Relaxed structures: amorphous SiO2/HfO2 with an oxide layer of 75% Ga and 25% Ac

Each slab has the added oxide between SiO2 below and HfO2 above. Learned potentials melted, quenched and relaxed it. DFT then relaxed only its middle, for up to 12 steps.

A slab (Ac2Ga6Hf24O108Si24), relaxed in r2SCAN:
164
Lattice="10.5 0 0 0 10.5 0 0 0 29" pbc="T T F"
O 5.676 0.878 5.251
O 5.989 3.707 5.383
O 4.788 8.552 5.467
O 7.83 5.786 5.658
O 5.156 6.067 6.013
Si 5.959 2.256 6.133
O -0.001 6.681 6.106
O 2.629 6.923 6.145
Si 5.198 10.013 6.07
Si 6.423 5.077 6.159
Si 4.192 7.309 6.373
O 2.158 2.069 6.527
O 1.403 4.589 6.522
Si 8.938 6.659 6.513
O 8.448 8.192 6.506
O 8.978 0.225 6.741
O 3.774 10.405 6.739
O 7.445 2.252 6.756
Si 1.363 6.176 6.846
O 10.113 2.678 7.049
O 6.44 9.789 7.091
O 4.737 2.256 7.233
Si 1.163 3.161 7.209
Si 3.377 1.341 7.323
Si 8.029 9.513 7.299
Si 8.837 1.728 7.354
O 6.666 4.734 7.753
O 8.926 6.031 8.024
O 4.245 7.67 7.97
O 1.363 6.406 8.473
O 6.693 7.176 8.594
Si 7.486 5.762 8.707
O 2.813 1.052 8.82
O 1.645 3.34 8.764
O 8.263 9.516 8.909
O 8.643 1.626 8.961
Si 5.213 7.354 9.211
Si 8.052 0.373 9.793
Si 2.552 2.418 9.763
O 6.417 0.495 9.983
Si 0.952 5.989 9.991
O 4.749 6.002 10.006
O 3.814 3.42 10.175
O 10.289 4.867 10.216
O 7.689 5.205 10.2
O 5.276 8.534 10.336
O 2.275 5.455 10.726
O 0.47 7.333 10.732
Si 3.791 4.928 10.822
Si 5.403 10.084 10.849
O 1.842 1.911 11.085
Si 8.935 4.598 11.06
O 3.925 0.076 11.155
O 8.84 0.419 11.198
O 8.662 3.044 11.359
O 0.911 9.531 12.008
Si 8.969 1.699 12.212
Si 0.509 7.989 12.216
Hf 2.304 0.348 12.266
O 6.162 9.944 12.308
O 4.21 5.01 12.395
O 9.008 5.301 12.511
O 10.406 1.834 12.926
O 9.507 7.85 12.861
O 1.544 7.186 13.189
O 7.731 1.454 13.256
Si 6.438 0.542 13.518
Si 8.728 6.567 13.483
Ac 5.077 7.798 13.524
O 5.145 1.531 13.608
O 2.506 1.843 13.778
O 7.212 6.87 13.797
O 3.126 9.654 13.786
Ga 0.901 2.98 13.969
Ga 3.505 4.691 14.081
O 1.63 4.663 14.285
Si 3.934 1.829 14.646
O 6.431 10.045 14.78
O 9.567 6.155 14.907
Ga 0.96 6.682 14.859
O 4.308 6.049 14.987
O 3.975 3.315 15.224
O 0.438 8.561 15.3
O 9.087 0.185 15.412
O 10.398 2.725 15.488
Hf 2.347 9.429 15.638
O 1.232 0.61 15.88
O 3.975 0.754 15.886
Si 10.219 1.177 15.959
O 4.483 8.53 16.019
O 2.173 7.239 16.242
Ga 9.404 9.064 16.172
Ga 5.42 10.099 16.303
Ga 8.784 6.085 16.649
O 8.06 7.878 16.745
Hf 4.097 6.635 16.918
O 7.746 4.718 17.286
O 9.836 1.394 17.55
O 10.316 6.515 17.616
Ac 1.916 2.821 17.657
O 3.245 4.918 17.654
O 2.532 9.584 17.668
O 6.46 10.144 17.812
O 10.14 9.28 17.897
O 10.221 3.935 18.076
Hf 8.517 2.885 18.204
O 5.798 6.646 18.19
Hf 1.237 7.946 18.27
O 6.5 2.872 18.607
Hf 7.237 8.14 18.628
O 3.23 7.326 18.661
O 4.264 1.423 19.004
Hf 6.57 4.941 19.199
O 1.35 1.192 19.312
O 8.155 6.518 19.325
Hf 10.057 0.168 19.379
Hf 10.063 5.414 19.42
Hf 3.05 10.422 19.45
Hf 6.185 0.849 19.473
O 8.308 1.32 19.525
Hf 2.943 5.543 19.578
O 1.118 6.653 19.79
O 8.393 4.072 19.922
O 1.45 4.171 19.883
O 1.229 9.261 19.939
O 8.251 9.273 19.897
O 4.916 9.571 19.936
O 4.746 4.538 19.951
O 3.044 0.098 21.569
O 6.544 0.102 21.57
O 10.037 0.103 21.57
O 3.046 5.348 21.568
O 6.543 5.351 21.568
O 10.037 5.352 21.569
O 3.049 2.822 21.76
O 6.549 2.825 21.766
O 10.048 2.827 21.766
O 3.05 8.073 21.762
O 6.55 8.075 21.766
O 10.048 8.077 21.766
Hf 1.299 3.939 22.052
Hf 4.799 3.94 22.053
Hf 8.297 3.942 22.055
Hf 1.299 9.189 22.053
Hf 4.8 9.189 22.054
Hf 8.298 9.192 22.057
Hf 3.049 1.353 23.153
Hf 6.549 1.354 23.156
Hf 10.048 1.356 23.155
Hf 3.049 6.602 23.151
Hf 6.549 6.603 23.154
Hf 10.048 6.605 23.154
O 1.296 0.06 23.523
O 4.799 0.06 23.525
O 8.294 0.063 23.53
O 1.296 5.31 23.521
O 4.798 5.309 23.524
O 8.294 5.312 23.527
O 1.301 2.501 23.579
O 4.797 2.501 23.58
O 8.3 2.504 23.581
O 1.301 7.75 23.578
O 4.798 7.751 23.58
O 8.3 7.754 23.582

A slab (Ac2Ga6Hf24O108Si24), relaxed in r2SCAN:
164
Lattice="10.5 0 0 0 10.5 0 0 0 29" pbc="T T F"
O 1.223 1.496 5.415
O 0.797 4.043 5.408
O 8.543 4.627 5.384
O 10.306 6.548 5.406
O 5.775 4.204 5.645
O 3.434 2.932 5.699
O 0.224 9.252 5.744
Si 10.056 5 5.888
Si 1.808 2.898 6.024
Si 1.114 0.074 6.196
Si 7.151 4.893 6.208
O 6.842 6.506 6.24
O 2.092 7.518 6.236
O 2.669 10.062 6.25
Si 0.482 7.724 6.288
O 4.549 8.046 6.546
Si 4.738 3.371 6.602
Si 3.081 8.616 6.884
Si 5.918 7.465 7.177
O 5.706 2.26 7.372
O 10.038 4.964 7.52
O 0.391 0.531 7.565
O 8.363 1.619 7.75
O 1.788 3.089 7.662
O 7.397 4.171 7.655
O 6.677 8.809 7.659
O 4.088 4.281 7.798
O 0.072 7.45 7.864
Si 7.131 2.637 8.139
Si 9.507 0.617 8.372
O 2.691 8.867 8.449
Si 2.647 4.184 8.534
O 1.87 5.605 8.524
Si 0.286 5.98 8.544
O 5.611 6.534 8.469
O 8.942 9.605 8.477
Si 7.537 9.067 9.005
O 6.946 2.507 9.729
O 9.808 0.954 9.912
O 7.106 10.34 9.925
O 2.911 3.703 10.045
O 10.162 5.889 10.012
Si 5.711 7.196 9.967
O 7.253 7.813 9.987
Si 3.025 8.835 10.043
O 4.582 8.35 10.125
O 4.985 1.032 10.54
Si 6.559 1.188 10.584
O 9.548 3.401 10.555
O 2.838 10.31 10.706
O 2.063 7.886 10.958
Si 10.117 1.991 11.064
Si 9.431 4.918 11.074
O 1.19 2.134 11.236
O 5.561 6.222 11.223
O 7.899 5.244 11.26
Si 2.444 3.062 11.423
Si 3.933 0.556 11.657
O 7.053 1.45 12.108
O 3.507 2.105 12.182
Si 6.756 5.792 12.273
O 10.26 8.04 12.257
O 9.629 1.474 12.518
O 2.239 4.241 12.521
O 10.183 5 12.502
Si 1.364 7.983 12.45
O 4.407 10.241 12.916
Ga 8.675 8.193 13.023
Si 8.199 0.934 13.131
O 7.357 7.041 13.1
O 6.127 4.688 13.215
Si 1.055 5.108 13.32
O 1.719 6.578 13.261
O 8.168 9.861 13.276
O 1.882 9.173 13.387
Ac 4.293 3.775 14.151
Ga 3.355 9.755 14.416
O 8.155 1.668 14.58
O 0.95 4.325 14.734
O 2.915 1.071 14.92
O 10.092 6.664 15.193
O 4.757 9.136 15.471
Ac 0.479 1.103 15.608
Ga 0.406 8.158 15.778
O 9.613 9.489 15.883
O 6.016 3.774 15.999
Ga 10.306 5.052 16.036
O 1.931 9.219 15.983
Hf 7.358 2.319 16.288
O 3.3 3.386 16.341
O 5.677 1.105 16.421
Ga 3.884 1.641 16.372
O 9.033 3.766 16.596
Hf 5.414 9.562 17.185
O 8.128 0.775 17.501
O 0.983 2.556 17.54
O 3.547 0.391 17.699
O 0.681 5.287 17.688
O 0.396 8.003 17.704
O 7.187 8.657 17.738
O 3.886 5.62 17.796
O 0.426 0.094 17.902
Hf 5.586 4.533 17.889
O 7.36 5.641 17.909
Hf 9.123 9.37 17.906
O 3.952 8.413 17.978
Hf 2.101 9.26 18.114
Hf 2.343 4.002 18.164
O 7.053 3.048 18.352
Ga 8.684 4.196 18.442
O 4.368 3.06 18.614
Hf 0.482 1.552 19.321
Hf 0.405 6.616 19.308
Hf 7.62 1.379 19.405
O 9.297 2.662 19.432
Hf 3.945 6.888 19.43
Hf 7.297 7.002 19.414
O 9.142 7.881 19.395
Hf 3.826 1.386 19.488
O 5.723 0.505 19.618
O 2.072 7.842 19.584
O 2.16 2.644 19.725
O 2.182 0.064 19.832
O 9.139 0.059 19.8
O 2.16 5.326 19.82
O 9.234 5.341 19.807
O 5.637 5.363 19.827
O 5.63 7.932 19.807
O 0.419 1.241 21.495
O 3.926 1.238 21.49
O 7.431 1.238 21.49
O 0.429 6.493 21.504
O 3.935 6.492 21.495
O 7.43 6.491 21.499
O 0.427 3.967 21.693
O 3.93 3.964 21.681
O 7.429 3.963 21.69
O 0.425 9.213 21.696
O 3.926 9.212 21.689
O 7.429 9.21 21.691
Hf 2.18 5.083 21.98
Hf 5.68 5.081 21.978
Hf 9.177 5.082 21.985
Hf 2.176 10.33 21.978
Hf 5.678 10.326 21.973
Hf 9.175 10.33 21.979
Hf 0.426 2.494 23.08
Hf 3.928 2.495 23.072
Hf 7.426 2.49 23.076
Hf 0.427 7.746 23.089
Hf 3.928 7.743 23.082
Hf 7.427 7.743 23.086
O 2.175 1.202 23.446
O 5.678 1.198 23.442
O 9.173 1.2 23.453
O 2.181 3.643 23.502
O 5.675 3.64 23.502
O 9.175 3.642 23.509
O 5.679 6.448 23.455
O 2.186 6.451 23.454
O 9.176 6.45 23.461
O 2.177 8.894 23.51
O 5.677 8.892 23.506
O 9.175 8.894 23.514

A slab (Ac2Ga6Hf24O108Si24), relaxed in r2SCAN:
164
Lattice="10.5 0 0 0 10.5 0 0 0 29" pbc="T T F"
O 4.267 8.167 5.25
O 5.078 5.465 5.303
O 4.216 2.88 5.378
O 3.462 0.288 5.493
O 9.48 2.924 5.69
O 6.843 3.628 5.742
O 1.594 2.156 5.772
Si 5.203 6.975 5.929
O 1.657 8.867 5.889
Si 3.172 1.799 6.049
Si 5.261 3.991 6.003
O 6.788 7.422 6.031
Si 3.259 9.254 6
O 10.28 0.239 6.125
O 8.656 5.58 6.213
Si 0.085 1.847 6.321
Si 8.335 3.964 6.317
O 9.494 8.159 6.261
Si 0.212 9.227 6.612
Si 8.275 7.118 6.693
O 4.516 6.729 7.369
O 4.916 3.97 7.615
O 3.715 9.208 7.571
O 3.427 1.845 7.66
O 0.013 2.103 7.923
O 8.313 3.641 7.897
O 0.502 9.185 8.231
O 8.092 7.309 8.313
Si 3.869 7.798 8.368
Si 4.4 2.756 8.589
Si 9.313 2.744 8.791
O 2.362 7.375 8.796
O 5.733 1.923 8.984
O 8.571 1.479 9.41
Si 1.193 8.305 9.379
O 8.895 9.352 9.616
Si 8.847 7.751 9.709
O 4.499 8.284 9.795
O 3.522 3.155 9.886
O 10.459 7.377 9.919
O 9.65 3.738 10.001
Si 8.525 0.195 10.361
Si 5.764 1.121 10.438
O 2.041 9.295 10.375
O 4.319 0.357 10.525
O 6.927 0.02 10.566
Si 3.656 9.382 10.692
O 1.405 4.266 10.993
O 8.027 7.226 10.976
O 1.508 1.621 11.094
Si 2.421 2.992 11.056
Si 10.352 4.062 11.391
O 9.598 0.41 11.582
O 6.077 2.104 11.738
Si 0.344 1.256 12.215
O 3.746 9.031 12.248
O 9.652 5.163 12.295
O 10.216 2.787 12.471
O 3.132 3.112 12.479
Ga 8.499 6.643 12.591
O 5.031 6.864 12.965
O 6.865 0.047 13.201
Si 6.208 1.543 13.275
O 7.226 5.432 13.393
O 10.063 7.374 13.515
Si 4.139 8.119 13.48
O 0.863 0.698 13.621
Si 3.067 3.946 13.846
O 4.751 1.334 13.857
O 1.871 5.055 13.896
Si 5.711 5.726 13.903
O 4.591 4.539 13.986
Ga 1.191 6.759 14.099
O 7.659 8.234 14.078
O 2.825 7.624 14.292
O 7.173 2.351 14.394
Si 6.637 9.458 14.376
O 5.088 8.939 14.507
Ac 9.24 3.996 14.588
O 2.764 2.997 15.123
Ga 9.21 8.029 15.091
Ga 3.857 1.562 15.37
O 5.722 6.179 15.472
Hf 0.776 0.471 15.663
O 10.165 9.424 15.7
O 9.944 1.997 15.778
O 8.704 6.326 15.764
O 6.894 10.151 15.813
O 0.812 6.753 15.938
O 2.923 0.139 16.037
Ga 7.004 1.431 16.085
O 5.26 1.979 16.599
Ac 3.197 6.301 16.59
O 0.003 4.301 16.939
Hf 6.806 6.388 17.144
Hf 10.062 6.242 17.451
O 8.01 1.798 17.586
O 5.137 7.749 17.596
O 8.093 7.856 17.582
O 2.637 8.474 17.709
Hf 4.242 9.81 17.726
O 0.76 1.104 17.752
Hf 9.955 2.642 17.832
O 8.288 5.043 17.845
O 3.215 4.179 17.859
O 5.821 4.704 18.084
Hf 4.723 2.934 18.347
O 3.537 1.06 18.434
O 1.377 6.074 18.597
O 6.032 10.485 18.602
O 10.338 7.932 18.786
O 0.87 3.06 19.408
Hf 1.768 8.148 19.449
Hf 7.407 1.057 19.459
Hf 1.89 1.248 19.489
Hf 2.212 4.542 19.541
O 6.613 6.73 19.487
Ga 4.957 7.548 19.508
Hf 8.438 8.018 19.494
Hf 7.386 4.54 19.554
O 6.206 2.746 19.705
O 8.766 2.863 19.795
O 3.978 9.158 19.759
O 1.27 9.957 19.917
O 3.575 6.359 19.975
O 8.639 9.965 19.998
O 3.476 2.912 20.06
O 8.974 6.112 20.073
O 2.374 1.062 21.638
O 7.623 1.059 21.638
O 2.374 4.56 21.639
O 7.621 4.561 21.64
O 2.373 8.061 21.637
O 7.624 8.057 21.637
O 4.901 1.061 21.839
O 10.154 1.058 21.837
O 4.901 4.564 21.838
O 10.151 4.556 21.839
O 4.902 8.062 21.836
O 10.152 8.059 21.835
Hf 3.791 2.812 22.122
Hf 9.04 2.807 22.123
Hf 3.79 6.313 22.123
Hf 9.041 6.308 22.122
Hf 3.791 9.81 22.122
Hf 9.042 9.809 22.122
Hf 1.13 1.057 23.225
Hf 6.376 1.06 23.225
Hf 1.127 4.556 23.225
Hf 6.376 4.561 23.226
Hf 1.126 8.057 23.224
Hf 6.379 8.059 23.224
O 2.425 2.808 23.596
O 7.671 2.809 23.594
O 2.425 6.311 23.596
O 5.234 6.313 23.649
O 7.675 6.312 23.597
O 10.484 6.307 23.647
O 2.425 9.809 23.596
O 5.233 9.81 23.649
O 7.674 9.812 23.594
O 10.484 9.807 23.649
O 5.231 2.813 23.651
O 10.484 2.806 23.65

A slab (Ac2Ga6Hf24O108Si24), relaxed in r2SCAN:
164
Lattice="10.5 0 0 0 10.5 0 0 0 29" pbc="T T F"
O 6.141 0.869 5.413
O 4.824 8.987 5.534
O 6.362 3.542 5.639
O 5.346 5.989 5.591
O 8.602 1.873 5.7
O 3.577 0.885 6.033
Si 7.016 2.098 6.04
Si 4.957 0.007 6.141
O 0.947 1.643 6.174
O 10.083 3.88 6.163
O 9.335 6.486 6.224
Si 5.143 7.518 6.201
O 1.465 5.712 6.267
Si 9.977 2.309 6.509
Si 5.979 4.816 6.569
Si 10.425 5.354 6.719
O 6.708 7.78 6.681
O 1.809 9.721 6.825
Si 2.174 0.802 6.854
Si 7.979 6.825 7.099
O 3.753 7.246 7.064
O 7.331 5.355 7.288
Si 2.366 6.455 7.418
O 6.782 2.084 7.652
O 5.356 10.391 7.739
O 5.014 4.557 7.85
O 1.222 7.476 7.963
O 9.706 1.882 8.055
Si 1.21 9.049 8.173
O 10.347 5.186 8.335
O 2.41 1.189 8.45
O 8.545 7.534 8.419
O 10.334 9.829 8.448
Si 6.513 0.741 8.509
O 2.702 5.34 8.545
O 7.905 10.429 8.528
Si 9.359 0.531 8.889
Si 4.13 4.897 9.166
O 2.049 9.423 9.548
Si 2.282 0.496 9.894
O 6.039 1.397 9.923
O 4.154 3.408 9.935
Si 10.167 4.957 9.934
Si 8.485 7.379 10.023
O 4.709 5.981 10.203
O 10.032 3.405 10.302
O 9.269 0.975 10.429
O 8.835 5.818 10.357
O 6.976 7.902 10.395
O 3.696 0.73 10.586
Si 4.687 1.998 10.563
O 1.228 1.308 10.794
O 0.944 5.452 10.813
O 9.534 8.258 10.924
Si 10.305 2.028 11.108
Si 4.514 6.13 11.819
Si 6.429 8.426 11.828
O 5.779 9.862 11.975
O 2.959 6.4 12.142
O 4.8 2.212 12.225
Si 1.78 5.264 12.183
O 2.608 3.836 12.272
O 5.396 7.323 12.421
Si 9.363 8.653 12.518
O 5.022 4.783 12.557
O 10.175 2.37 12.659
O 7.749 8.21 12.788
O 9.297 10.228 12.755
Si 4.066 3.532 12.952
Ga 5.106 0.382 13.34
O 0.898 5.416 13.496
O 10.222 7.855 13.605
Ga 8.258 0.282 14.139
O 6.548 0.907 14.302
Si 10.178 2.663 14.256
O 3.636 0.264 14.353
O 4.011 3.284 14.518
O 9.071 3.817 14.59
O 1.152 2.843 14.86
O 9.463 1.398 15.034
Hf 0.651 6.631 15.013
Ac 7.309 7.318 15.084
O 2.426 7.866 15.091
Ga 2.545 9.73 15.377
O 5.349 8.731 15.569
O 8.321 9.623 15.582
O 5.341 6.011 15.749
Ga 4.11 7.383 15.768
O 9.363 6.35 15.861
Hf 2.688 3.422 15.964
O 1.964 5.326 16.081
O 1.013 10.335 16.105
Ga 8.567 3.46 16.294
Ac 5.641 0.331 16.824
Hf 9.315 0.326 16.97
O 7.859 1.977 17.185
O 3.344 9.66 17.213
O 3.239 1.89 17.276
O 10.023 4.147 17.285
O 7.34 4.523 17.319
O 4.081 4.243 17.394
O 0.273 1.762 17.623
O 3.714 6.928 17.6
O 7.268 7.041 17.638
O 0.485 6.838 17.71
Hf 5.554 5.635 17.83
Ga 2.112 5.837 17.945
Hf 9.064 5.882 17.907
Hf 1.808 0.42 17.989
O 7.82 9.931 18.088
O 10.423 9.823 18.322
O 1.93 4.227 18.829
O 5.428 9.493 18.939
Hf 3.839 3.031 19.043
Hf 0.114 3.143 19.058
Hf 7.334 3.068 19.11
Hf 3.785 8.417 19.069
Hf 7.14 8.435 19.126
Hf 0.486 8.215 19.217
O 5.551 1.819 19.323
O 5.633 4.307 19.348
O 8.935 4.49 19.45
O 5.484 7.013 19.527
O 9.073 7.331 19.509
O 2.123 9.507 19.458
O 2.086 1.796 19.595
O 8.99 1.886 19.632
O 2.156 6.955 19.605
O 0.298 2.967 21.231
O 3.792 2.969 21.229
O 7.3 2.966 21.228
O 0.297 8.216 21.226
O 3.792 8.219 21.226
O 7.3 8.217 21.224
O 0.301 0.44 21.421
O 3.8 0.444 21.42
O 7.301 0.442 21.422
O 0.303 5.689 21.422
O 3.8 5.692 21.421
O 7.302 5.69 21.416
Hf 2.05 1.561 21.714
Hf 5.551 1.558 21.712
Hf 9.052 1.558 21.713
Hf 2.05 6.809 21.712
Hf 5.552 6.808 21.707
Hf 9.053 6.807 21.709
Hf 0.301 4.223 22.815
Hf 3.8 4.226 22.812
Hf 7.302 4.224 22.809
Hf 0.3 9.472 22.811
Hf 3.799 9.475 22.81
Hf 7.301 9.471 22.809
O 2.051 0.124 23.24
O 5.55 0.123 23.239
O 9.051 0.121 23.24
O 2.049 2.933 23.186
O 5.55 2.934 23.18
O 9.051 2.931 23.184
O 2.053 5.375 23.242
O 5.553 5.374 23.236
O 9.05 5.374 23.238
O 2.048 8.183 23.182
O 5.55 8.182 23.175
O 9.05 8.18 23.178

A slab (Ac2Ga6Hf24O108Si24), relaxed in r2SCAN:
164
Lattice="10.5 0 0 0 10.5 0 0 0 29" pbc="T T F"
O 1.266 4.502 5.311
O 0.423 7.21 5.419
O 9.204 5.132 5.487
O 2.024 1.841 5.636
O 6.231 4.824 5.675
O 7.524 7.031 5.744
O 1.295 9.807 5.704
O 6.347 9.361 5.825
Si 0.225 5.643 5.875
O 9.134 9.117 5.859
O 3.734 3.728 6.019
Si 2.143 3.384 6.139
Si 7.704 5.474 6.082
Si 0.193 8.676 6.144
O 3.873 10.435 6.228
Si 7.675 8.526 6.306
Si 2.305 0.413 6.37
Si 4.957 4.532 6.704
Si 5.14 9.681 6.901
O 4.251 5.845 7.342
O 0.579 5.734 7.469
O 7.866 5.01 7.63
O 4.654 8.32 7.64
O 1.551 3.405 7.681
O 0.396 8.59 7.735
O 5.615 3.677 7.921
O 7.579 8.41 7.931
O 2.048 0.667 7.953
O 5.914 10.472 8.102
O 7.849 2.363 8.37
Si 7.139 3.821 8.45
Si 4.088 7.032 8.43
Si 1.022 4.642 8.593
O 2.556 7.418 8.78
Si 7.001 9.549 8.925
Si 1.189 8.236 9.084
Si 1.486 0.652 9.43
O 0.071 1.396 9.508
O 8.233 10.357 9.509
O 10.396 4.026 9.604
O 2.263 4.962 9.635
O 4.966 6.718 9.699
O 0.262 7.205 9.906
Ga 7.642 1.467 9.977
O 7.104 4.481 10.043
O 1.452 9.58 9.968
O 6.163 8.945 10.148
O 2.49 1.357 10.481
Si 10.124 2.651 10.463
Si 5.59 7.641 10.891
O 8.646 2.55 11.002
Si 2.646 5.035 11.233
O 6.268 1.165 11.323
Si 7.663 5.404 11.302
Si 0.058 6.693 11.42
O 6.911 6.827 11.39
O 9.252 5.749 11.465
O 4.136 5.361 11.659
O 0.466 2.413 11.843
Si 2.023 2.032 11.919
O 2.686 3.509 11.904
O 1.436 5.941 11.896
O 4.548 8.152 11.979
O 10.47 8.045 12.323
Ac 5.178 3.338 12.393
O 7.873 9.733 12.468
Si 6.839 0.443 12.686
O 7.235 4.652 12.688
Ac 2.64 9.161 12.716
O 2.6 1.094 13.047
Ga 9.112 8.777 13.276
O 7.532 1.727 13.437
O 5.653 0.081 13.762
Ga 7.505 4.663 14.543
Si 8.422 1.876 14.791
O 5.804 3.855 14.785
O 2.143 8.244 14.795
O 9.463 0.637 14.872
O 8.772 3.428 14.927
O 9.391 8.333 14.944
O 3.26 3.97 15.187
O 7.557 6.142 15.534
Hf 5.68 0.055 15.776
Si 4.668 3.588 15.904
O 7.355 1.48 16.043
Si 3.008 8.299 16.11
O 4.049 9.555 16.055
Ga 9.099 9.751 16.063
O 4.67 1.949 16.265
Ga 1.849 3.974 16.296
O 7.192 9.184 16.321
O 0.498 2.804 16.375
O 3.895 6.983 16.431
Hf 7.766 7.224 17.086
O 4.838 4.269 17.363
O 1.708 5.44 17.508
O 2.048 8.42 17.497
O 9.585 8.41 17.511
O 9.45 0.391 17.699
O 5.804 0.348 17.922
O 2.532 3.02 17.86
O 9.301 5.95 17.88
O 2.37 0.63 18.013
Hf 7.652 1.567 18.065
Hf 0.629 1.878 18.091
O 6.192 6.443 18.122
Ga 4.423 6.937 18.124
Hf 0.55 7.048 18.086
Hf 4.205 1.892 18.368
O 9.034 2.913 18.37
O 6.267 2.74 18.8
O 4.238 8.531 19.089
O 7.598 8.498 19.169
Hf 2.361 4.424 19.34
Hf 5.75 4.606 19.258
Hf 9.414 9.565 19.346
Hf 2.366 9.653 19.291
Hf 9.438 4.568 19.365
Hf 5.947 9.563 19.456
O 0.679 3.288 19.555
O 3.987 5.857 19.639
O 0.634 8.427 19.594
O 0.531 0.45 19.82
O 7.694 0.47 19.824
O 4.048 3.319 19.8
O 0.641 5.824 19.812
O 4.126 0.452 19.888
O 7.607 5.215 19.892
O 2.356 4.566 21.484
O 5.859 4.558 21.487
O 9.356 4.561 21.484
O 2.351 9.812 21.483
O 5.857 9.809 21.489
O 9.347 9.812 21.487
O 2.356 1.836 21.685
O 5.857 1.833 21.692
O 9.354 1.837 21.688
O 2.354 7.089 21.669
O 5.853 7.083 21.677
O 9.351 7.086 21.674
Hf 0.603 0.722 21.973
Hf 4.104 0.722 21.979
Hf 7.605 0.719 21.98
Hf 0.603 5.971 21.962
Hf 4.102 5.969 21.967
Hf 7.603 5.967 21.967
Hf 2.356 3.308 23.069
Hf 5.858 3.304 23.074
Hf 9.358 3.307 23.072
Hf 5.854 8.55 23.067
Hf 2.352 8.553 23.063
Hf 9.352 8.551 23.066
O 0.605 4.597 23.435
O 4.103 4.596 23.439
O 7.608 4.595 23.442
O 0.599 9.841 23.438
O 4.099 9.84 23.441
O 7.602 9.839 23.447
O 0.607 2.156 23.5
O 4.106 2.156 23.506
O 7.607 2.154 23.508
O 0.604 7.401 23.489
O 4.101 7.4 23.493
O 7.603 7.398 23.494

A slab (Ac2Ga6Hf24O108Si24), relaxed in r2SCAN:
164
Lattice="10.5 0 0 0 10.5 0 0 0 29" pbc="T T F"
O 4.432 2.27 5.236
O 1.666 3.479 5.353
O 6.175 0.134 5.521
O 9.395 3.806 5.58
O 7.003 2.709 5.654
O 8.606 9.774 5.905
Si 5.783 1.675 5.963
Si 3.135 2.977 5.969
O 7.207 5.324 6.196
O 6.801 7.912 6.178
O 0.163 8.031 6.228
Si 0.353 3.848 6.304
Si 7.929 3.869 6.307
Si 7.053 9.508 6.348
O 0.58 0.2 6.462
O 3.737 4.37 6.534
Si 10.016 9.482 6.644
O 2.503 6.864 6.681
O 0.433 5.36 6.921
O 2.725 1.775 6.974
Si 6.63 6.561 7.083
Si 0.928 6.899 7.134
Si 3.577 5.791 7.28
O 5.041 6.431 7.372
Si 1.262 1.297 7.464
O 0.365 2.667 7.451
O 5.627 1.62 7.598
O 8.175 3.65 7.893
O 6.676 9.743 7.92
O 9.646 9.429 8.213
O 7.392 6.573 8.528
Si 6.426 0.661 8.655
O 2.892 5.455 8.711
O 0.65 7.372 8.689
O 1.536 0.612 8.893
O 7.923 1.244 8.918
Si 7.884 2.852 9.316
Si 10.266 8.559 9.411
O 6.406 3.248 9.949
O 5.818 0.18 10.042
Si 7.941 6.759 10.025
O 8.928 8.07 10.243
Si 2.982 5.516 10.287
Si 1.743 0.095 10.397
O 3.759 6.954 10.509
O 0.637 9.375 10.506
O 9.002 2.97 10.554
O 8.876 5.582 10.585
O 4.048 4.406 10.723
O 1.454 5.278 10.748
O 3.199 10.034 10.737
O 4.237 1.822 10.831
O 6.629 6.982 10.942
Si 5.069 3.192 10.986
Si 4.635 0.208 11.188
Si 5.076 7.356 11.34
O 1.469 1.3 11.419
Ga 10.393 5.438 11.515
O 5.191 8.928 11.585
O 7.665 1.249 12.015
Si 8.76 2.415 12.084
O 5.519 3.358 12.52
O 4.922 6.558 12.744
Ac 7.276 9.452 12.736
O 5.217 0.448 12.76
Si 1.218 1.963 12.852
O 10.089 1.954 12.892
O 2.121 6.447 12.997
O 1.752 3.446 13.13
O 8.121 3.496 13.133
Ga 6.282 1.904 13.327
O 10.115 5.4 13.335
Si 3.577 6.703 13.617
O 1.841 1.043 14.053
Hf 1.421 5.048 14.312
O 3.603 8.182 14.262
O 7.366 0.691 14.556
O 3.598 5.311 14.574
Hf 8.726 4.429 14.74
O 6.31 8.553 14.793
O 5.862 2.662 15.022
Ga 4.552 3.874 15.143
O 7.224 5.494 15.347
Si 2.321 1.271 15.575
O 0.128 4.004 15.642
O 1.423 6.547 15.722
Hf 4.537 9.028 15.723
O 3.112 2.723 15.835
O 3.342 0.112 16.078
O 8.39 3.132 16.248
Hf 7.086 1.507 16.304
Ga 7.319 8.666 16.321
O 9.072 8.678 16.468
O 1.046 1.216 16.594
O 3.831 7.548 16.819
O 4.795 4.559 16.904
O 6.241 10.123 16.93
Ga 6.449 5.52 16.972
Si 2.315 7.043 16.955
Hf 10.258 2.693 17.246
O 6.346 7.373 17.355
O 8.82 1.14 17.549
O 8.859 6.157 17.639
O 1.498 8.322 17.57
O 5.501 1.961 17.656
Hf 10.089 7.752 17.852
Hf 3.776 3.034 17.958
O 2.148 5.855 18.039
O 1.746 3.101 18.199
O 6.668 4.705 18.714
O 10.026 3.949 18.888
Ac 1.902 10.409 18.931
O 4.338 9.519 18.963
Hf 5.719 8.077 19.141
O 10.017 9.204 19.142
Hf 5.58 0.616 19.182
Hf 8.828 0.3 19.392
Hf 1.473 4.755 19.424
Hf 8.62 5.338 19.36
O 7.045 9.578 19.431
O 3.791 1.581 19.614
O 3.625 4.212 19.562
Ga 5.14 5.2 19.669
O 0.042 6.419 19.727
O 0.043 1.35 19.778
O 4.234 6.832 19.772
O 7.238 1.608 19.885
O 7.218 6.845 19.938
O 1.943 0.253 21.469
O 5.444 0.257 21.469
O 8.95 0.253 21.47
O 1.942 5.503 21.47
O 5.441 5.506 21.468
O 8.95 5.504 21.47
O 1.942 2.781 21.666
O 5.439 2.784 21.662
O 8.94 2.782 21.667
O 1.939 8.031 21.669
O 5.438 8.033 21.666
O 8.936 8.03 21.668
Hf 0.191 1.668 21.953
Hf 3.69 1.67 21.953
Hf 7.189 1.672 21.954
Hf 0.188 6.918 21.956
Hf 3.688 6.921 21.955
Hf 7.187 6.92 21.956
Hf 1.942 4.255 23.055
Hf 5.439 4.256 23.053
Hf 8.943 4.255 23.054
Hf 1.94 9.506 23.055
Hf 5.439 9.506 23.054
Hf 8.94 9.505 23.055
O 0.191 0.298 23.427
O 3.689 0.301 23.426
O 7.191 0.3 23.424
O 0.192 5.55 23.429
O 7.191 5.549 23.425
O 3.689 5.551 23.427
O 0.191 3.109 23.477
O 3.692 3.109 23.479
O 7.188 3.11 23.479
O 0.187 8.358 23.48
O 3.69 8.361 23.48
O 7.185 8.359 23.482
